Relaxed surfaces of GaIn7Se8 (P63mc)

Miller indices refer to the conventional cell with roughly a = 8.0 Å, c = 17.4 Å. A slab's termination, or an adsorbate's site, needn't be the most stable one. Unless it was free, the lattice is the bulk crystal's, which may come from another functional.

A (0001) slab (2 Ga, 14 In and 16 Se atoms), relaxed in r2SCAN with the first 16 atoms held:
32
Lattice="8.0176 0 0 -4.0088 6.9434 0 0 0 28.4537" pbc="T T F"
In 0 4.629 11.118
In 2.02 1.166 11.287
In 5.998 1.166 11.287
In 4.009 4.611 11.287
Se 0 2.354 12.498
Se -1.97 5.766 12.498
Se 1.97 5.766 12.498
Se 4.009 2.314 12.593
Se 0 4.629 15.861
Se 2.096 1.21 16.001
Se 5.921 1.21 16.001
Se 4.009 4.523 16.001
Ga 4.009 2.314 17.149
In 0 2.349 17.192
In -1.975 5.769 17.192
In 1.975 5.769 17.192
Se 4.009 2.314 7.163
Se 0 2.422 7.312
Se -1.912 5.733 7.312
Se 1.912 5.733 7.312
In 2.036 1.175 8.501
In 5.982 1.175 8.501
Ga 0 4.629 8.461
In 4.009 4.593 8.501
In 4.009 2.314 19.805
In 0 2.333 19.978
In -1.988 5.777 19.978
In 1.988 5.777 19.978
Se 2.041 1.178 21.185
Se 5.977 1.178 21.185
Se 4.009 4.587 21.185
Se 0 4.629 21.287

A (10-10) slab (4 Ga, 28 In and 32 Se atoms), relaxed in r2SCAN:
64
Lattice="8.0176 0 0 0 17.3818 0 0 0 26.1245" pbc="T T F"
In 4.009 9.853 6.563
Se 0 2.377 6.806
Se 4.009 2.166 6.992
Se 4.009 7.01 7.009
Se 0 7.075 7.042
In 4.009 13.402 7.144
In 0 13.943 7.872
Ga 0 11.312 8.112
In 1.991 3.136 8.166
In 6.026 3.136 8.166
Se 2.126 15.31 8.236
Se 5.891 15.31 8.236
In 1.966 6.052 8.277
In 6.052 6.052 8.277
Se 1.986 10.203 8.661
Se 6.032 10.203 8.661
Se 1.895 1.998 10.607
Se 6.123 1.998 10.607
In 2.028 14.395 10.748
In 5.99 14.395 10.748
Se 1.975 7.023 10.776
Se 6.042 7.023 10.776
In 2.016 11.593 10.953
In 6.002 11.593 10.953
Ga 0 3.032 11.774
In 4.009 3.064 11.793
Se 0 15.734 11.797
In 0 5.672 11.901
In 4.009 5.833 11.942
Se 4.009 15.691 11.879
Se 0 10.326 12.108
Se 4.009 10.417 12.226
Se 0 1.726 13.899
Se 4.009 1.636 14.016
Se 0 7 14.245
In 4.009 14.363 14.223
In 0 14.524 14.183
Se 4.009 7.044 14.327
In 0 11.755 14.331
Ga 4.009 11.723 14.351
In 1.993 2.902 15.171
In 6.025 2.902 15.171
Se 2.034 15.714 15.349
Se 5.984 15.714 15.349
In 1.981 5.704 15.376
In 6.037 5.704 15.376
Se 2.114 10.689 15.518
Se 5.904 10.689 15.518
Se 2.023 1.512 17.463
Se 5.994 1.512 17.463
In 2.043 14.743 17.848
In 5.975 14.743 17.848
Se 1.882 6.62 17.888
Se 6.135 6.62 17.888
Ga 4.009 2.621 18.013
In 2.018 11.827 17.959
In 6 11.827 17.959
In 4.009 5.252 18.252
In 0 4.712 18.98
Se 0 10.857 19.132
Se 0 15.701 19.115
Se 4.009 15.766 19.083
Se 4.009 11.068 19.319
In 0 1.162 19.561

A (10-12) slab (4 Ga, 28 In and 32 Se atoms), relaxed in r2SCAN with the first 28 atoms held:
64
Lattice="8.0176 0 0 0 22.248 0 0 0 24.447" pbc="T T F"
Se 0 11.955 10.131
Se 4.009 12.131 10.136
In 4.009 16.484 10.786
Se 2.039 18.272 10.759
Se 5.979 18.272 10.759
Ga 4.009 1.838 10.935
In 0 1.893 10.935
In 0 16.606 10.906
Se 2.096 0.252 11.081
Se 5.921 0.252 11.081
Se 4.009 6.414 11.679
Se 0 6.513 11.707
In 1.975 12.284 11.852
In 6.043 12.284 11.852
In 4.009 3.915 12.595
In 0 4.059 12.687
Se 1.913 9.865 12.972
Se 6.105 9.865 12.972
Se 4.009 16.143 13.425
Se 0 16.192 13.516
In 1.989 14.455 13.598
In 6.029 14.455 13.598
Se 4.009 20.19 13.747
In 2.034 21.941 13.687
In 5.983 21.941 13.687
Se 0 20.233 13.918
Se 2.039 4.284 14.345
Se 5.979 4.284 14.345
Se 0 18.414 6.789
Se 4.009 18.659 6.889
In 0 10.083 7.481
In 4.009 10.139 7.527
Se 2.119 14.857 7.65
Se 5.898 14.857 7.65
In 2.026 17.675 8.078
In 5.992 17.675 8.078
Se 0 2.293 8.243
Se 2.015 8.331 8.233
Se 6.003 8.331 8.233
Se 4.009 2.27 8.462
In 1.982 3.947 8.797
In 6.036 3.947 8.797
Ga 4.009 14.488 9.143
In 0 14.483 9.162
In 1.998 6.522 9.981
In 6.019 6.522 9.981
Ga 0 9.97 14.497
In 4.009 9.775 14.626
In 2.014 1.79 15.438
In 6.003 1.79 15.438
Se 4.009 7.542 15.75
In 0 12.341 15.655
In 4.009 12.291 15.883
Se 0 8.498 16.311
Se 2.012 13.944 16.283
Se 6.005 13.944 16.283
Ga 0 20.845 16.402
In 4.009 20.822 16.449
In 1.796 6.37 16.936
In 6.221 6.37 16.936
Se 0 1.171 16.983
Se 4.009 1.357 17.059
Se 1.879 19.963 17.518
Se 6.139 19.963 17.518

A (10-13) slab (6 Ga, 42 In and 48 Se atoms), relaxed in r2SCAN with the first 64 atoms held:
96
Lattice="8.0176 0 0 4.0088 27.1298 0 0 0 32.3633" pbc="T T F"
Se 5.921 21.996 11.619
Se 10.114 21.996 11.619
Se 2.096 7.624 12.292
Se 5.921 7.624 12.292
In 6.029 13.679 12.42
In 10.007 13.679 12.42
Ga 4.009 9.208 12.466
In 8.018 9.261 12.477
In 5.998 26.369 13.15
In 10.037 26.369 13.15
Ga 4.009 21.884 13.207
Se 4.009 0.927 13.318
In 8.018 21.885 13.262
Se 8.018 0.957 13.416
Se 8.018 19.282 13.701
Se 4.009 19.453 13.741
Se 4.009 13.542 14.11
Se 8.018 13.634 14.158
Se 4.009 4.828 14.442
In 4.009 10.911 14.508
Se 8.018 4.837 14.618
In 8.018 11.034 14.627
In 2.034 6.556 14.734
In 5.983 6.556 14.734
In 4.009 23.588 15.249
In 8.018 23.683 15.391
In 6.043 19.259 15.453
In 9.992 19.259 15.453
Se 5.979 25.345 15.58
Se 10.056 25.345 15.58
Se 6.105 16.665 16.067
Se 9.93 16.665 16.067
Se 2.039 10.922 16.296
Se 5.979 10.922 16.296
Se 1.913 2.293 16.741
Se 6.105 2.293 16.741
In 4.009 3.93 16.925
Ga 8.018 3.877 16.915
In 2.02 8.348 16.868
In 5.998 8.348 16.868
In 6.029 21.038 17.598
In 10.007 21.038 17.598
In 4.009 16.554 17.711
Ga 8.018 16.553 17.656
Se 4.009 22.726 17.766
Se 8.018 22.756 17.865
Se 4.009 13.95 18.15
Se 8.018 14.122 18.19
Se 8.018 8.211 18.559
Se 4.009 8.303 18.606
Se 4.009 26.627 18.891
In 8.018 5.58 18.956
In 4.009 5.703 19.075
Se 8.018 26.635 19.067
In 1.975 1.225 19.183
In 6.043 1.225 19.183
In 8.018 18.257 19.698
In 4.009 18.352 19.84
In 5.983 13.928 19.902
In 10.052 13.928 19.902
Se 6.048 20.014 20.029
Se 9.988 20.014 20.029
Se 1.97 5.591 20.745
Se 6.048 5.591 20.745
Se 2.099 0.58 7.384
Se 5.918 0.58 7.384
Ga 8.018 26.731 8.188
In 8.018 0.107 8.857
Se 4.009 24.599 9.26
Se 8.018 24.594 9.312
In 2.279 12.385 9.728
In 5.738 12.385 9.728
Se 4.009 10.366 10.351
Se 8.018 11.173 10.639
Se 1.856 3.84 10.861
Se 6.162 3.84 10.861
In 8.018 2.036 10.962
In 5.959 24.597 11.005
In 10.077 24.597 11.005
In 4.009 2.813 11.496
In 4.009 24.902 20.839
In 2.021 2.995 21.335
In 5.997 2.995 21.335
Ga 8.018 25.603 21.321
Se 6.223 23.98 21.494
Se 9.813 23.98 21.494
Se 4.009 16.375 21.63
Se 8.018 17.088 22.031
In 6.244 15.127 22.635
In 9.791 15.127 22.635
Se 4.009 2.835 23.03
Se 8.018 2.993 23.051
In 4.009 0.159 23.433
In 8.018 0.676 24.257
Se 6.103 26.82 25.105
Se 9.932 26.82 25.105

A (10-13) slab (6 Ga, 42 In and 48 Se atoms), relaxed in r2SCAN with the first 64 atoms held:
96
Lattice="8.0176 0 0 4.0088 27.1298 0 0 0 32.3633" pbc="T T F"
Se 5.921 21.996 11.619
Se 10.114 21.996 11.619
Se 2.096 7.624 12.292
Se 5.921 7.624 12.292
In 6.029 13.679 12.42
In 10.007 13.679 12.42
Ga 4.009 9.208 12.466
In 8.018 9.261 12.477
In 5.998 26.369 13.15
In 10.037 26.369 13.15
Ga 4.009 21.884 13.207
Se 4.009 0.927 13.318
In 8.018 21.885 13.262
Se 8.018 0.957 13.416
Se 8.018 19.282 13.701
Se 4.009 19.453 13.741
Se 4.009 13.542 14.11
Se 8.018 13.634 14.158
Se 4.009 4.828 14.442
In 4.009 10.911 14.508
Se 8.018 4.837 14.618
In 8.018 11.034 14.627
In 2.034 6.556 14.734
In 5.983 6.556 14.734
In 4.009 23.588 15.249
In 8.018 23.683 15.391
In 6.043 19.259 15.453
In 9.992 19.259 15.453
Se 5.979 25.345 15.58
Se 10.056 25.345 15.58
Se 6.105 16.665 16.067
Se 9.93 16.665 16.067
Se 2.039 10.922 16.296
Se 5.979 10.922 16.296
Se 1.913 2.293 16.741
Se 6.105 2.293 16.741
In 4.009 3.93 16.925
Ga 8.018 3.877 16.915
In 2.02 8.348 16.868
In 5.998 8.348 16.868
In 6.029 21.038 17.598
In 10.007 21.038 17.598
In 4.009 16.554 17.711
Ga 8.018 16.553 17.656
Se 4.009 22.726 17.766
Se 8.018 22.756 17.865
Se 4.009 13.95 18.15
Se 8.018 14.122 18.19
Se 8.018 8.211 18.559
Se 4.009 8.303 18.606
Se 4.009 26.627 18.891
In 8.018 5.58 18.956
In 4.009 5.703 19.075
Se 8.018 26.635 19.067
In 1.975 1.225 19.183
In 6.043 1.225 19.183
In 8.018 18.257 19.698
In 4.009 18.352 19.84
In 5.983 13.928 19.902
In 10.052 13.928 19.902
Se 6.048 20.014 20.029
Se 9.988 20.014 20.029
Se 1.97 5.591 20.745
Se 6.048 5.591 20.745
Se 2.103 0.592 7.399
Se 5.914 0.592 7.399
Ga 8.018 26.732 8.198
In 8.018 0.108 8.86
Se 4.009 24.602 9.261
Se 8.018 24.591 9.313
In 2.234 12.258 9.808
In 5.783 12.258 9.808
Se 8.018 10.767 10.244
Se 4.009 10.276 10.312
Se 1.856 3.842 10.859
Se 6.161 3.842 10.859
In 8.018 2.042 10.966
In 5.959 24.596 11.006
In 10.077 24.596 11.006
In 4.009 2.816 11.499
In 4.009 24.901 20.838
In 2.021 2.995 21.335
In 5.997 2.995 21.335
Ga 8.018 25.603 21.319
Se 6.223 23.982 21.498
Se 9.812 23.982 21.498
Se 4.009 16.404 21.644
Se 8.018 17.07 22.023
In 6.226 15.126 22.644
In 9.809 15.126 22.644
Se 4.009 2.833 23.029
Se 8.018 2.994 23.05
In 4.009 0.159 23.432
In 8.018 0.677 24.257
Se 6.103 26.819 25.103
Se 9.932 26.819 25.103
